Relaxed surfaces of ThHfO4 (P2/c)

Miller indices refer to the conventional cell with roughly a = 5.3 Å, b = 5.6 Å, c = 5.5 Å, beta = 96.5°. A slab's termination, or an adsorbate's site, needn't be the most stable one. Unless it was free, the lattice is the bulk crystal's, which may come from another functional.

A (11-1) slab (8 Hf, 32 O and 8 Th atoms), relaxed in r2SCAN+rVV10:
48
Lattice="7.225 0 0 -3.4704 6.8598 0 0 0 27.4946" pbc="T T F"
O 4.848 2.544 7.997
O 2.594 5.273 8.051
O -0.722 5.038 8.288
O 0.679 1.971 8.372
Th 2.829 2.951 8.807
Th -2.606 6.462 8.876
O 3.019 0.64 9.012
Hf -0.857 3.16 9.034
Hf 1.011 6.052 9.132
O 6.062 0.324 9.813
O 1.047 4.198 9.937
O 4.513 4.294 10.011
O 1.188 0.03 11.147
O -0.925 2.747 11.113
O 2.763 2.566 11.251
O 0.648 6.389 11.496
Hf 4.53 3.75 11.969
Th 6.298 0.52 12.07
Hf 2.685 0.78 12.25
Th 0.934 4.003 12.204
O 3.041 5.047 12.464
O 4.477 1.9 12.991
O -1.187 4.667 12.978
O 0.857 1.815 13.201
O 2.613 0.347 14.294
O 6.218 0.263 14.503
O 1.187 4.356 14.517
O 4.184 3.975 15.03
Hf 0.786 1.383 15.245
Th -0.934 5.019 15.29
Th 4.397 1.642 15.425
Hf 2.695 5.273 15.525
O -0.648 2.634 15.998
O -2.763 6.457 16.243
O 2.283 2.132 16.348
O 0.925 6.275 16.382
O 2.712 4.728 17.483
O -1.047 4.824 17.558
O 4.633 1.839 17.681
Hf -1.011 2.971 18.362
O 0.452 1.523 18.482
Hf 0.857 5.863 18.46
Th 2.606 2.56 18.618
Th -2.829 6.071 18.687
O 2.791 0.192 19.122
O 0.722 3.985 19.206
O 4.631 3.749 19.444
O 2.377 6.478 19.498

A (010) slab (4 Hf, 16 O and 4 Th atoms), relaxed in r2SCAN+rVV10:
24
Lattice="5.3061 0 0 -0.5807 5.4654 0 0 0 25.9665" pbc="T T F"
O 1.451 0.187 7.863
O 3.564 2.546 7.863
Th -0.435 4.099 8.742
Hf 2.508 1.366 9.027
O 3.924 0.029 9.795
O 1.092 2.704 9.795
O 3.61 2.765 10.547
O 0.826 5.434 10.547
Hf 2.218 4.099 11.268
Th -0.145 1.366 11.672
O 0.961 3.212 12.538
O 3.474 4.986 12.538
O 1.251 0.479 13.429
O 3.764 2.254 13.429
Th -0.435 4.099 14.295
Hf 2.508 1.366 14.699
O 3.9 0.032 15.42
O 1.116 2.701 15.42
O 3.634 2.761 16.172
O 0.801 5.437 16.172
Hf 2.218 4.099 16.939
Th -0.145 1.366 17.225
O 1.161 2.92 18.103
O 3.274 5.278 18.103

A (111) slab (8 Hf, 32 O and 8 Th atoms), relaxed in r2SCAN+rVV10:
48
Lattice="7.6877 0 0 3.6246 6.9294 0 0 0 27.1707" pbc="T T F"
O 4.173 6.606 7.912
O 6.351 2.246 8.348
O 3.045 2.759 8.37
O 8.44 6.477 8.508
Th 8.473 1.611 8.937
Hf 4.599 1.598 8.952
Th 2.874 5.2 8.99
Hf 6.862 5.389 9.414
O 8.343 3.984 9.65
O 5.042 4.603 9.736
O 2.755 0.382 9.812
O 7.116 0.266 10.291
O 4.669 2.006 10.898
O 2.716 4.608 11.286
O 7.056 5.276 11.446
O 1.217 1.952 11.461
Hf 8.618 3.924 11.865
Th 4.868 4.053 12.04
Th 3.166 0.704 12.155
Hf 7.176 0.758 12.226
O 6.815 2.762 12.669
O 4.664 6.373 12.696
O 5.376 0.05 12.768
O 3.398 2.736 13.322
O 8.678 4.345 13.849
O 3.076 0.102 14.403
O 7.412 0.708 14.474
O 5.261 4.319 14.502
Hf 4.9 6.322 14.945
Th 8.91 6.377 15.016
Th 7.208 3.027 15.131
Hf 3.458 3.157 15.305
O 5.02 1.805 15.725
O 3.172 5.129 15.71
O 1.673 2.473 15.884
O 7.407 5.075 16.273
O 4.96 6.815 16.88
O 7.034 2.478 17.435
O 9.321 6.699 17.359
O 3.733 3.097 17.521
Hf 5.215 1.692 17.757
Th 1.514 1.881 18.18
Th 3.603 5.47 18.234
Hf 7.477 5.483 18.219
O 3.637 0.604 18.662
O 9.031 4.322 18.801
O 5.725 4.835 18.823
O 7.903 0.475 19.259
